Relaxed point defects in MgCd3Te4 (P-43m)

Each is one defect in a periodic cell, named by the atoms that it adds and removes. Nearby atoms may have rearranged, and its site needn't be the most stable one. Unless it was free, the lattice is the bulk crystal's, which may come from another functional.

As in place of one Te atom (AsCd18Mg6Te23, charge +3), relaxed in r2SCAN+rVV10:
48
Lattice="6.4977 -6.4977 6.4977 6.4977 -6.4977 -6.4977 6.4977 12.9954 0" pbc="T T T"
As 7.408 -3.926 -6.098
Te 11.458 -1.531 -4.752
Te 8.121 1.609 -4.834
Te 11.32 4.787 -4.735
Cd 6.398 -3.036 -3.712
Cd 9.679 -0.001 -3.159
Cd 12.994 3.105 -3.241
Cd 6.595 3.283 -3.209
Cd 9.73 6.527 -3.16
Cd 10.036 -6.861 -2.849
Te 5.062 -4.808 -1.859
Te 7.998 -1.717 -1.751
Te 4.992 1.528 -1.659
Te 11.352 -4.794 -1.626
Te 11.395 1.533 -1.576
Te 14.492 4.834 -1.592
Te 8.17 11.278 -1.574
Te 14.651 -1.649 -1.549
Te 8.137 4.895 -1.528
Te 11.74 -11.094 -1.031
Cd 3.798 3.431 -0.18
Mg 6.45 -6.399 -0.072
Cd 3.438 -3.371 -0.097
Cd 9.606 -3.232 -0.036
Mg 6.564 -0.085 -0.032
Mg 12.968 -0.077 -0.001
Cd 9.804 3.223 -0.004
Mg 6.544 6.497 0.041
Cd 16.248 -3.309 0.059
Mg 12.805 -6.294 0.181
Cd 16.051 3.363 0.231
Te 7.969 -4.804 1.622
Te 11.389 -1.746 1.581
Te 4.87 -1.594 1.589
Te 14.556 1.493 1.632
Te 8.095 1.573 1.588
Te 11.513 4.853 1.581
Te 8.197 8.149 1.564
Te 11.049 -7.778 1.66
Cd 10.103 0.261 2.941
Cd 9.457 6.098 2.886
Cd 6.511 -3.129 3.251
Cd 6.575 3.227 3.261
Cd 13.044 3.171 3.276
Cd 9.48 -6.286 3.41
Te 11.408 1.588 4.959
Te 7.924 -1.755 5.384
Mg 12.69 5.953 6.281

As in place of one Te atom (AsCd18Mg6Te23, charge +2, atomic moments summing to 0.6 μB), relaxed in r2SCAN+rVV10:
48
Lattice="6.4977 -6.4977 6.4977 6.4977 -6.4977 -6.4977 6.4977 12.9954 0" pbc="T T T"
Te 11.238 4.862 -4.826
Cd 9.854 -6.529 -3.508
Cd 9.771 0.023 -3.34
Cd 12.945 3.274 -3.231
Cd 9.637 6.513 -3.221
Cd 6.143 -2.886 -2.893
Te 8.061 -7.933 -1.778
Te 11.347 -4.974 -1.688
Te 17.688 1.715 -1.684
Te 8.247 -1.658 -1.635
Te 14.535 -1.601 -1.641
Te 5.163 1.593 -1.611
Te 11.361 1.605 -1.626
Te 8.081 4.9 -1.569
Te 11.295 8.111 -1.573
Te 1.857 -0.978 -0.941
Cd 16.069 3.388 -0.105
Mg 6.522 -6.452 -0.021
Mg 12.965 -6.514 -0.024
Cd 9.8 -3.362 0.026
Cd 16.145 -3.218 -0.035
Mg 6.705 -0.043 0.027
Mg 12.954 -0.007 -0.027
Cd 3.386 3.062 -0.014
Cd 9.733 3.236 -0.013
Mg 6.476 6.463 0.028
Mg 18.986 0.216 0.143
Cd 3.353 -3.215 0.198
As 1.891 0.916 0.907
Te 11.297 -8.101 1.574
Te 14.571 -4.911 1.563
Te 11.368 -1.618 1.594
Te 14.585 1.641 1.556
Te 4.874 4.805 1.601
Te 11.34 4.987 1.566
Te 8.024 8.168 1.578
Te 8.13 -4.949 1.658
Te 5.175 -1.683 1.65
Te 8.189 1.586 1.684
Cd 12.552 2.921 2.907
Cd 13.075 -3.17 3.173
Cd 6.492 3.193 3.248
Cd 9.615 6.516 3.206
Cd 9.885 -6.364 3.298
Cd 9.738 -0.109 3.333
Cd 6.622 -3.336 3.382
Te 11.338 1.582 4.968
Te 8.155 -1.724 5.058

As in place of one Te atom (AsCd36Mg12Te47, charge -1), relaxed in r2SCAN+rVV10:
96
Lattice="6.4977 12.9954 6.4977 6.4977 6.4977 -12.9954 -6.4977 12.9954 -6.4977" pbc="T T T"
Cd 0.009 16.271 -16.239
Te 1.633 17.914 -14.631
Cd 3.284 9.756 -12.987
Mg 0.004 12.991 -12.995
Cd -3.245 16.244 -12.992
Cd 3.229 16.256 -13.018
Mg -0.006 19.476 -13.023
Cd 3.247 22.737 -13.034
Te 4.926 11.361 -11.36
Te 1.607 14.601 -11.39
Te -1.605 17.887 -11.384
Te 4.887 17.883 -11.392
Te 1.601 21.093 -11.406
Te 4.885 24.374 -11.395
Cd 6.672 9.58 -9.909
Cd 3.264 12.975 -9.767
Cd 6.499 16.24 -9.755
Cd 3.239 19.493 -9.751
Cd -0.001 22.73 -9.752
Cd 3.254 25.995 -9.751
Cd 3.283 6.51 -9.74
Cd 0.006 9.746 -9.745
Cd -3.24 13.007 -9.716
Cd -0.021 16.221 -9.732
Cd 6.501 22.742 -9.748
Te 4.929 8.126 -8.126
Te 1.611 11.389 -8.103
Te 8.079 11.357 -8.137
Te -1.627 14.622 -8.069
Te 4.893 14.595 -8.104
Te 1.603 17.882 -8.107
Te 8.105 17.884 -8.109
Te 4.892 21.095 -8.102
Te 1.607 24.382 -8.109
Te 8.111 24.378 -8.103
Te 4.898 27.597 -8.106
Mg 0.004 6.493 -6.498
Cd 3.265 9.723 -6.519
Cd -3.242 9.772 -6.49
Mg -0.027 12.978 -6.504
Mg 6.51 12.969 -6.52
Cd 3.244 16.232 -6.499
Cd 9.764 16.254 -6.492
Mg -0.022 19.465 -6.488
Mg 6.505 19.491 -6.494
Cd 3.246 22.739 -6.491
Mg -6.401 13.084 -6.405
Cd -3.411 16.076 -6.327
Te 1.606 8.103 -4.892
Te -1.636 11.416 -4.865
Te 4.89 11.385 -4.896
As -4.94 14.552 -4.941
Te 1.589 14.595 -4.898
Te 8.101 14.595 -4.905
Te -1.64 17.854 -4.919
Te 4.888 17.885 -4.892
Te 11.403 17.899 -4.904
Te 1.593 21.092 -4.897
Te 8.113 21.099 -4.894
Te 4.887 24.387 -4.887
Cd -3.411 13.165 -3.411
Cd -0.023 9.758 -3.269
Cd 3.244 12.995 -3.26
Cd -0.04 16.239 -3.252
Cd 6.507 16.242 -3.252
Cd 0.009 3.259 -3.218
Cd -3.248 6.505 -3.25
Cd 3.228 6.477 -3.234
Cd -3.247 19.461 -3.249
Cd 3.244 19.497 -3.245
Cd 0.007 22.75 -3.234
Te 1.636 4.863 -1.573
Te -1.601 8.102 -1.602
Te 4.892 8.097 -1.606
Te 1.603 11.386 -1.612
Te -1.635 14.569 -1.635
Te 4.894 14.598 -1.608
Te 1.6 17.875 -1.616
Te 8.113 17.889 -1.614
Te -1.608 21.09 -1.61
Te 4.891 21.099 -1.602
Te 1.597 24.396 -1.596
Mg -0.005 6.466 -0.006
Cd 3.241 9.742 0
Mg -0.021 12.998 -0.022
Mg 6.502 12.994 0.004
Cd 3.247 16.244 0.001
Mg 0 19.486 -0.002
Te 1.603 8.09 1.602
Te 4.888 11.387 1.606
Te 1.599 14.592 1.597
Te 8.103 14.602 1.612
Te 4.894 17.882 1.609
Te 1.602 21.101 1.601
Cd 3.26 13.012 3.259
Te 4.91 14.587 4.907

As in place of one Te atom (AsCd36Mg12Te47, atomic moments summing to 0.6 μB), relaxed in r2SCAN+rVV10:
96
Lattice="6.4977 12.9954 6.4977 6.4977 6.4977 -12.9954 -6.4977 12.9954 -6.4977" pbc="T T T"
Mg 0.036 19.561 -19.372
Cd -0.003 16.239 -16.239
Te 1.629 17.907 -14.663
Te 4.886 27.59 -14.603
Cd 3.234 22.718 -13.067
Cd 3.226 16.267 -13.027
Mg 0.004 19.481 -13.049
Mg 6.484 25.97 -13.003
Te 4.888 11.382 -11.414
Te 1.58 14.615 -11.392
Te -1.609 17.887 -11.407
Te 4.879 17.886 -11.402
Te 1.592 21.088 -11.422
Te 4.858 24.358 -11.424
Cd 6.606 9.649 -9.97
Cd 3.248 13.001 -9.769
Cd 6.498 16.253 -9.765
Cd 3.234 19.499 -9.764
Cd 0.002 22.727 -9.76
Cd 6.476 22.737 -9.773
Cd 3.24 25.978 -9.772
Cd 9.734 25.989 -9.754
Cd -3.262 13.011 -9.703
Cd 9.739 12.984 -9.74
Cd -0.038 16.248 -9.721
Cd 9.753 19.512 -9.732
Te 4.936 8.116 -8.185
Te 8.073 11.338 -8.174
Te 1.61 11.379 -8.123
Te 4.891 14.598 -8.12
Te 1.6 17.89 -8.104
Te 8.097 17.889 -8.111
Te 4.877 21.1 -8.107
Te 11.404 21.081 -8.08
Te 1.6 24.378 -8.114
Te 8.076 24.381 -8.12
Te 4.876 27.581 -8.115
Te -1.66 14.636 -8.04
Cd 3.273 9.728 -6.537
Mg -0.018 12.985 -6.513
Mg 6.498 12.959 -6.544
Cd 3.24 16.233 -6.504
Cd 9.737 16.241 -6.504
Mg -0.005 19.497 -6.485
Mg 6.484 19.489 -6.506
Cd 3.24 22.746 -6.492
Cd 9.736 22.741 -6.526
Mg 6.479 25.982 -6.498
Cd -3.388 16.152 -6.272
Te 1.625 8.083 -4.911
Te -1.613 11.382 -4.888
Te 4.891 11.374 -4.91
As -4.93 14.517 -4.94
Te 1.592 14.591 -4.903
Te 8.085 14.576 -4.923
Te -1.61 17.881 -4.896
Te 4.882 17.878 -4.897
Te 11.374 17.872 -4.892
Te 1.596 21.115 -4.876
Te 8.096 21.095 -4.904
Te 4.868 24.396 -4.87
Cd -3.366 13.114 -3.446
Cd 0.006 9.743 -3.268
Cd 3.247 12.991 -3.266
Cd 6.492 16.224 -3.266
Cd 3.235 19.485 -3.252
Cd 9.737 19.486 -3.251
Cd 6.485 22.734 -3.257
Cd 0.008 3.25 -3.209
Cd 3.248 6.476 -3.231
Cd -0.027 16.228 -3.238
Cd -0.002 22.768 -3.214
Te -1.636 14.55 -1.651
Te 1.64 4.858 -1.566
Te -1.615 8.105 -1.618
Te 4.892 8.102 -1.605
Te 1.612 11.378 -1.617
Te 4.891 14.588 -1.61
Te 1.604 17.869 -1.61
Te 8.092 17.872 -1.618
Te 4.885 21.088 -1.607
Te 1.584 24.412 -1.567
Mg 0.002 6.494 -0.029
Cd 3.251 9.751 0.009
Mg -0.015 12.995 -0.029
Mg 6.5 12.989 0.004
Cd 3.247 16.236 0.004
Cd 9.738 16.234 -0.004
Mg 6.485 19.473 0.001
Cd 3.239 22.744 -0.007
Te 1.602 8.095 1.597
Te 4.889 11.394 1.615
Te 1.595 14.587 1.597
Te 8.098 14.601 1.615
Te 4.89 17.869 1.622
Te 1.59 21.088 1.591

P in place of one Te atom (Cd18Mg6PTe23, charge +1), relaxed in r2SCAN+rVV10:
48
Lattice="6.4977 -6.4977 6.4977 6.4977 -6.4977 -6.4977 6.4977 12.9954 0" pbc="T T T"
Te 11.257 4.859 -4.823
Cd 9.712 -6.525 -3.593
Cd 9.773 -0.008 -3.367
Cd 12.934 -3.303 -3.257
Cd 12.96 3.265 -3.218
Cd 9.667 6.521 -3.214
Cd 6.152 -2.871 -2.892
Te 8.066 -7.969 -1.735
Te 11.296 -5.013 -1.728
Te 8.238 -1.634 -1.613
Te 14.531 -1.618 -1.649
Te 11.343 1.599 -1.635
Te 5.186 1.67 -1.637
Te 17.747 1.678 -1.635
Te 8.08 4.917 -1.584
Te 11.298 8.132 -1.552
Te 1.896 -0.923 -0.922
Mg 12.962 -6.521 -0.075
Cd 16.101 3.368 -0.099
Mg 6.538 -6.447 -0.011
Cd 9.806 -3.377 0.004
Cd 16.169 -3.216 -0.041
Mg 6.651 -0.007 0.019
Mg 12.954 -0.008 -0.045
Cd 3.246 2.896 0.016
Cd 9.718 3.244 -0.02
Mg 6.453 6.434 0.049
Cd 3.327 -3.17 0.21
Mg 19.089 0.27 0.269
P 1.913 0.903 0.91
Te 14.582 -4.922 1.524
Te 11.304 -8.088 1.577
Te 11.362 -1.607 1.572
Te 14.594 1.627 1.555
Te 4.819 4.755 1.551
Te 11.336 4.991 1.567
Te 8.035 8.145 1.587
Te 8.149 -4.944 1.664
Te 5.166 -1.669 1.681
Te 8.174 1.605 1.677
Cd 12.565 2.925 2.896
Cd 13.101 -3.159 3.121
Cd 9.634 6.526 3.243
Cd 9.905 -6.35 3.349
Cd 9.716 -0.103 3.321
Cd 6.634 -3.322 3.389
Te 8.188 -1.711 5.044
Te 11.356 1.58 4.953

P in place of one Te atom (Cd18Mg6PTe23, charge +3, atomic moments summing to 1.1 μB), relaxed in r2SCAN+rVV10:
48
Lattice="6.4977 -6.4977 6.4977 6.4977 -6.4977 -6.4977 6.4977 12.9954 0" pbc="T T T"
Te 11.274 4.889 -4.842
Cd 9.744 -6.546 -3.493
Cd 9.764 0.026 -3.376
Cd 12.912 3.264 -3.221
Cd 9.626 6.513 -3.245
Cd 6.115 -2.854 -2.864
Te 8.036 -7.965 -1.755
Te 11.3 -4.995 -1.722
Te 8.248 -1.648 -1.647
Te 14.511 -1.611 -1.642
Te 5.17 1.618 -1.61
Te 11.335 1.591 -1.633
Te 17.749 1.695 -1.625
Te 8.091 4.912 -1.566
Te 11.287 8.106 -1.572
Te 1.997 -0.934 -0.925
Cd 16.07 3.368 -0.101
Mg 6.501 -6.469 -0.011
Mg 12.955 -6.492 -0.031
Cd 9.791 -3.35 0.019
Cd 16.152 -3.194 -0.038
Mg 6.736 -0.018 0.012
Mg 12.935 -0.01 -0.033
Cd 3.29 3.02 -0.033
Cd 9.732 3.24 -0.017
Mg 6.465 6.439 0.043
Mg 19.099 0.254 0.222
Cd 3.34 -3.308 0.256
P 2.079 0.816 0.797
Te 14.566 -4.889 1.55
Te 14.575 1.635 1.549
Te 11.295 -8.096 1.565
Te 8.084 -4.908 1.64
Te 5.14 -1.638 1.63
Te 11.362 -1.624 1.593
Te 4.827 4.756 1.57
Te 11.336 4.972 1.583
Te 8.014 8.128 1.638
Te 8.193 1.594 1.696
Cd 12.542 2.896 2.911
Cd 9.912 -6.281 3.208
Cd 13.084 -3.147 3.176
Cd 6.471 3.182 3.237
Cd 9.757 -0.1 3.334
Cd 9.65 6.492 3.256
Cd 6.589 -3.295 3.384
Te 8.145 -1.696 5.043
Te 11.339 1.581 4.992

P in place of one Te atom (Cd18Mg6PTe23, charge +2, atomic moments summing to 0.6 μB), loosely relaxed in r2SCAN+rVV10:
48
Lattice="6.4977 -6.4977 6.4977 6.4977 -6.4977 -6.4977 6.4977 12.9954 0" pbc="T T T"
Te 11.294 4.899 -4.852
Cd 9.768 -6.547 -3.558
Cd 9.779 0.012 -3.369
Cd 12.956 -3.312 -3.252
Cd 12.94 3.275 -3.223
Cd 9.639 6.5 -3.241
Cd 6.131 -2.87 -2.872
Te 8.061 -7.954 -1.758
Te 11.3 -4.992 -1.722
Te 8.244 -1.64 -1.638
Te 14.518 -1.613 -1.638
Te 5.148 1.595 -1.586
Te 11.347 1.598 -1.634
Te 17.72 1.692 -1.642
Te 8.079 4.902 -1.583
Te 11.283 8.108 -1.58
Te 1.96 -0.937 -0.888
Mg 12.946 -6.49 -0.05
Cd 16.069 3.374 -0.102
Mg 6.514 -6.458 -0.027
Cd 9.802 -3.361 0.008
Cd 16.158 -3.193 -0.027
Mg 12.942 -0.01 -0.03
Cd 3.259 3.024 -0.023
Cd 9.724 3.238 -0.02
Mg 6.469 6.451 0.034
Mg 6.698 -0.06 0.052
Cd 3.37 -3.241 0.241
Mg 19.1 0.314 0.22
P 2.026 0.854 0.855
Te 11.301 -8.096 1.573
Te 8.11 -4.926 1.641
Te 14.573 -4.905 1.551
Te 11.366 -1.629 1.595
Te 14.579 1.634 1.555
Te 4.841 4.764 1.559
Te 11.33 4.989 1.566
Te 8.027 8.145 1.604
Te 5.178 -1.692 1.685
Te 8.181 1.599 1.681
Cd 12.537 2.913 2.896
Cd 9.886 -6.321 3.249
Cd 13.067 -3.188 3.181
Cd 9.625 6.505 3.242
Cd 9.74 -0.097 3.319
Cd 6.618 -3.336 3.403
Te 8.146 -1.685 5.037
Te 11.337 1.586 4.974

P in place of one Te atom (Cd36Mg12PTe47, charge -1), relaxed in r2SCAN+rVV10:
96
Lattice="6.4977 12.9954 6.4977 6.4977 6.4977 -12.9954 -6.4977 12.9954 -6.4977" pbc="T T T"
Cd 0.021 16.284 -16.24
Te 1.651 17.933 -14.644
Cd 3.291 9.765 -12.983
Mg 0.009 13 -12.995
Cd -3.234 16.253 -12.998
Cd 3.236 16.27 -13.023
Mg 0.003 19.488 -13.035
Cd 3.247 22.735 -13.049
Te 4.945 11.361 -11.353
Te 1.615 14.609 -11.388
Te -1.593 17.897 -11.39
Te 4.896 17.89 -11.391
Te 1.605 21.097 -11.405
Te 4.883 24.372 -11.405
Cd 6.707 9.545 -9.954
Cd 3.278 12.977 -9.766
Cd 3.244 19.494 -9.75
Cd 0.003 22.736 -9.751
Cd 6.501 22.747 -9.752
Cd 3.26 25.996 -9.758
Cd 3.296 6.518 -9.74
Cd 0.005 9.753 -9.742
Cd -3.234 13.011 -9.712
Cd -0.019 16.231 -9.728
Cd 6.51 16.25 -9.75
Te 8.075 11.346 -8.159
Te 4.945 8.145 -8.137
Te 1.614 11.398 -8.103
Te -1.628 14.637 -8.061
Te 4.903 14.602 -8.104
Te 1.605 17.892 -8.1
Te 8.116 17.894 -8.103
Te 4.895 21.098 -8.101
Te 1.611 24.388 -8.108
Te 8.113 24.382 -8.103
Te 4.907 27.603 -8.115
Mg 0.011 6.5 -6.498
Cd 3.274 9.734 -6.524
Cd -3.236 9.779 -6.486
Mg -0.027 12.986 -6.501
Mg 6.523 12.968 -6.531
Cd 3.249 16.238 -6.5
Cd 9.786 16.269 -6.49
Mg -0.031 19.463 -6.477
Mg 6.51 19.498 -6.494
Cd 3.246 22.74 -6.488
Mg -6.353 13.136 -6.363
Cd -3.453 16.033 -6.309
Te 1.616 8.11 -4.89
Te -1.635 11.427 -4.856
Te 4.899 11.395 -4.896
P -4.925 14.562 -4.934
Te 1.595 14.6 -4.897
Te 8.113 14.603 -4.916
Te -1.66 17.838 -4.932
Te 4.893 17.891 -4.894
Te 11.423 17.919 -4.911
Te 1.587 21.097 -4.891
Te 8.116 21.107 -4.892
Te 4.889 24.392 -4.89
Cd -3.443 13.193 -3.464
Cd -0.016 9.765 -3.261
Cd 3.25 12.999 -3.257
Cd -0.053 16.24 -3.259
Cd 6.515 16.246 -3.258
Cd -3.241 19.453 -3.251
Cd 0.016 3.267 -3.218
Cd -3.241 6.506 -3.248
Cd 3.24 6.478 -3.23
Cd 3.243 19.496 -3.245
Cd 0.014 22.763 -3.217
Te -1.649 14.56 -1.655
Te 1.65 4.862 -1.566
Te -1.595 8.104 -1.598
Te 4.898 8.105 -1.601
Te 1.611 11.393 -1.604
Te 4.901 14.604 -1.608
Te 1.594 17.874 -1.622
Te 8.119 17.896 -1.619
Te -1.606 21.092 -1.611
Te 4.891 21.101 -1.602
Te 1.596 24.414 -1.579
Mg 0.007 6.469 -0.003
Cd 3.253 9.751 0.008
Mg -0.024 13.01 -0.028
Mg 6.508 13 0.006
Cd 3.246 16.25 -0.004
Mg 0 19.487 -0.006
Te 1.611 8.097 1.606
Te 4.9 11.397 1.613
Te 1.605 14.592 1.6
Te 8.113 14.61 1.61
Te 4.898 17.886 1.604
Te 1.605 21.101 1.599
Cd 3.275 13.022 3.27
Te 4.927 14.59 4.92

P in place of one Te atom (Cd36Mg12PTe47, atomic moments summing to 0.6 μB), relaxed in r2SCAN+rVV10:
96
Lattice="6.4977 12.9954 6.4977 6.4977 6.4977 -12.9954 -6.4977 12.9954 -6.4977" pbc="T T T"
Mg 0.12 19.625 -19.344
Cd 0 16.26 -16.24
Cd 3.245 25.965 -16.237
Te 1.633 17.918 -14.652
Te 4.888 14.6 -14.6
Te 4.884 27.587 -14.601
Cd 3.241 22.728 -13.056
Cd 3.269 9.764 -12.989
Mg 6.492 12.98 -12.999
Cd 3.226 16.27 -13.022
Mg -0.004 19.485 -13.036
Mg 6.487 25.975 -12.997
Te 4.927 11.36 -11.36
Te 1.597 14.61 -11.381
Te 8.102 14.593 -11.387
Te -1.611 17.889 -11.39
Te 4.883 17.883 -11.393
Te 1.597 21.09 -11.41
Te 8.097 21.085 -11.392
Te 4.87 24.359 -11.406
Te 8.09 27.591 -11.397
Cd 6.69 9.575 -9.97
Cd 3.26 12.991 -9.756
Cd 6.5 16.251 -9.752
Cd 3.234 19.496 -9.754
Cd 0 22.729 -9.753
Cd 6.49 22.739 -9.754
Cd 3.247 25.985 -9.762
Cd 3.267 6.506 -9.736
Cd -3.255 13.004 -9.705
Cd -0.036 16.238 -9.719
Cd 9.763 19.519 -9.718
Cd 9.738 25.995 -9.746
Te 4.944 8.133 -8.163
Te 8.07 11.333 -8.166
Te 1.606 11.387 -8.106
Te 4.892 14.599 -8.104
Te 1.596 17.885 -8.1
Te 8.103 17.89 -8.103
Te 4.88 21.095 -8.1
Te 11.416 21.085 -8.061
Te 1.603 24.38 -8.108
Te 8.095 24.379 -8.102
Te 4.886 27.59 -8.11
Te -1.66 14.634 -8.043
Cd 3.273 9.733 -6.526
Cd -3.256 9.762 -6.496
Mg -0.032 12.987 -6.5
Mg 6.514 12.964 -6.535
Cd 3.24 16.238 -6.494
Cd 9.766 16.264 -6.492
Mg -0.029 19.474 -6.477
Mg 6.496 19.497 -6.493
Cd 3.237 22.738 -6.486
Mg 6.489 25.988 -6.491
Cd -3.45 16.073 -6.271
Te 1.617 8.099 -4.897
Te -1.643 11.407 -4.867
Te 4.893 11.383 -4.901
P -4.928 14.543 -4.926
Te 1.589 14.593 -4.896
Te 8.103 14.591 -4.917
Te -1.652 17.843 -4.911
Te 4.885 17.883 -4.891
Te 11.408 17.909 -4.9
Te 1.581 21.101 -4.88
Te 8.107 21.102 -4.89
Te 4.874 24.388 -4.874
Cd -3.436 13.171 -3.465
Cd -0.017 9.757 -3.263
Cd 3.246 12.996 -3.259
Cd 6.503 16.234 -3.26
Cd 0.004 3.256 -3.205
Cd 3.231 6.475 -3.22
Cd -0.045 16.233 -3.243
Cd 3.232 19.49 -3.246
Cd 6.49 22.739 -3.245
Cd -0.002 22.768 -3.213
Te -1.654 14.546 -1.657
Te 1.635 4.852 -1.553
Te 4.886 8.099 -1.601
Te 1.605 11.383 -1.613
Te 4.893 14.596 -1.609
Te 1.595 17.867 -1.613
Te 8.105 17.884 -1.613
Te 4.881 21.092 -1.601
Te 1.583 24.414 -1.565
Cd 3.245 9.754 0.011
Mg -0.024 13.002 -0.025
Mg 6.501 12.996 0.007
Cd 3.244 16.242 0.005
Cd 9.743 16.24 0.004
Mg 6.492 19.484 0.006
Te 4.888 11.396 1.617
Te 8.101 14.603 1.621
Te 4.891 17.875 1.621

Bi in place of one Te atom (BiCd18Mg6Te23, charge +1), relaxed in r2SCAN+rVV10:
48
Lattice="6.4977 -6.4977 6.4977 6.4977 -6.4977 -6.4977 6.4977 12.9954 0" pbc="T T T"
Bi 8.198 -5.364 -5.349
Te 11.193 4.782 -4.787
Cd 9.846 -6.597 -3.383
Cd 9.793 0.001 -3.318
Cd 12.99 3.264 -3.209
Cd 9.67 6.511 -3.188
Cd 6.188 -2.955 -2.944
Te 8.078 -8.027 -1.653
Te 11.401 -4.978 -1.652
Te 5.153 1.631 -1.653
Te 17.701 1.728 -1.734
Te 8.241 -1.673 -1.632
Te 14.559 -1.602 -1.637
Te 11.375 1.606 -1.612
Te 8.077 4.903 -1.571
Te 11.307 8.117 -1.544
Te 1.764 -1.044 -1.052
Mg 13.008 -6.552 -0.034
Mg 6.546 -6.443 -0.002
Cd 9.831 -3.359 0.017
Cd 16.129 -3.273 -0.032
Mg 6.652 -0.023 -0.009
Mg 12.979 0.003 -0.022
Mg 18.852 0.019 0.005
Cd 3.367 3.105 -0.042
Cd 9.754 3.263 -0.02
Cd 16.119 3.315 -0.031
Mg 6.47 6.48 0.015
Cd 3.299 -3.145 0.154
Te 8.026 8.178 1.55
Te 11.325 -8.108 1.586
Te 14.582 -4.953 1.575
Te 8.178 -4.948 1.646
Te 5.157 -1.681 1.643
Te 11.394 -1.603 1.58
Te 8.167 1.623 1.623
Te 14.59 1.624 1.617
Te 4.899 4.84 1.589
Te 11.348 5.006 1.578
Cd 12.645 3.036 2.984
Cd 13.091 -3.183 3.148
Cd 6.485 3.207 3.239
Cd 9.597 6.541 3.189
Cd 9.865 -6.405 3.349
Cd 6.671 -3.308 3.342
Cd 9.741 -0.039 3.25
Te 11.354 1.603 4.933
Te 8.208 -1.641 4.958

Bi in place of one Te atom (BiCd18Mg6Te23, charge +3), loosely relaxed in r2SCAN+rVV10:
48
Lattice="6.4977 -6.4977 6.4977 6.4977 -6.4977 -6.4977 6.4977 12.9954 0" pbc="T T T"
Te 11.521 -1.449 -4.704
Te 11.265 4.781 -4.723
Cd 9.736 -6.499 -3.7
Cd 9.724 0.12 -3.202
Cd 9.638 6.535 -3.238
Cd 13.026 -3.285 -3.118
Cd 13.028 3.241 -3.123
Cd 6.168 -2.902 -2.813
Te 8.195 -7.976 -1.761
Te 11.245 -4.957 -1.771
Te 11.378 8.01 -1.589
Te 8.184 -1.561 -1.543
Te 14.597 -1.589 -1.522
Te 11.376 1.643 -1.528
Te 17.843 1.585 -1.494
Te 8.067 4.934 -1.517
Te 1.782 -1.497 -1.289
Te 4.725 1.481 -1.265
Cd 3.756 4.016 -0.363
Mg 12.839 -6.453 -0.066
Cd 16.116 3.319 -0.055
Mg 6.6 -6.54 -0.034
Cd 9.794 -3.328 -0.021
Mg 12.945 -0.009 0.042
Cd 9.797 3.333 0.04
Mg 6.536 6.61 0.062
Cd 3.457 -3.353 0.212
Cd 16.05 -3.299 0.167
Mg 6.63 -0.074 0.212
Bi 2.144 1.059 0.25
Te 11.394 -8.178 1.574
Te 8.168 -4.952 1.603
Te 11.287 -1.587 1.639
Te 8.13 1.734 1.632
Te 14.57 1.653 1.607
Te 14.404 -4.98 1.687
Te 11.389 5.034 1.651
Te 8.099 8.175 1.665
Te 5.151 -1.795 1.755
Cd 12.659 3.025 3.033
Cd 13.111 -3.008 3.136
Cd 9.798 -6.526 3.166
Cd 9.698 0.105 3.251
Cd 9.658 6.566 3.303
Cd 6.653 -3.493 3.405
Te 8.045 -1.526 4.875
Te 11.309 1.659 5.022
Mg 12.173 5.682 5.915

Bi in place of one Te atom (BiCd18Mg6Te23, charge +2, atomic moments summing to 0.7 μB), loosely relaxed in r2SCAN+rVV10:
48
Lattice="6.4977 -6.4977 6.4977 6.4977 -6.4977 -6.4977 6.4977 12.9954 0" pbc="T T T"
Bi 8.203 -5.431 -5.428
Te 11.206 4.804 -4.795
Cd 10.003 -6.58 -3.359
Cd 9.78 0.038 -3.296
Cd 12.976 3.254 -3.224
Cd 9.638 6.514 -3.219
Cd 6.15 -2.923 -2.917
Te 8.077 -7.949 -1.761
Te 17.654 1.749 -1.762
Te 5.148 1.563 -1.654
Te 11.435 -4.938 -1.621
Te 8.245 -1.68 -1.646
Te 14.569 -1.59 -1.616
Te 11.38 1.616 -1.603
Te 8.085 4.89 -1.571
Te 11.294 8.101 -1.572
Te 1.757 -1.087 -1.06
Mg 18.794 -0.038 -0.118
Cd 3.556 3.208 -0.086
Cd 16.079 3.361 -0.082
Mg 13.001 -6.553 0.005
Mg 6.527 -6.449 -0.027
Cd 9.813 -3.341 0.034
Cd 16.129 -3.265 -0.018
Mg 6.701 -0.038 0.003
Mg 12.967 -0.001 -0.011
Cd 9.752 3.254 -0.002
Mg 6.48 6.476 -0.003
Cd 3.313 -3.207 0.156
Te 8.013 8.17 1.548
Te 11.3 -8.119 1.574
Te 8.156 -4.957 1.629
Te 14.575 -4.942 1.588
Te 5.171 -1.699 1.608
Te 11.379 -1.607 1.603
Te 14.586 1.647 1.581
Te 11.356 4.997 1.575
Te 8.186 1.596 1.657
Te 4.936 4.868 1.653
Cd 12.603 2.982 2.958
Cd 13.079 -3.18 3.168
Cd 9.585 6.518 3.166
Cd 9.837 -6.419 3.306
Cd 6.649 -3.344 3.332
Cd 9.733 -0.084 3.307
Cd 6.54 3.207 3.259
Te 11.335 1.59 4.949
Te 8.169 -1.727 5.024
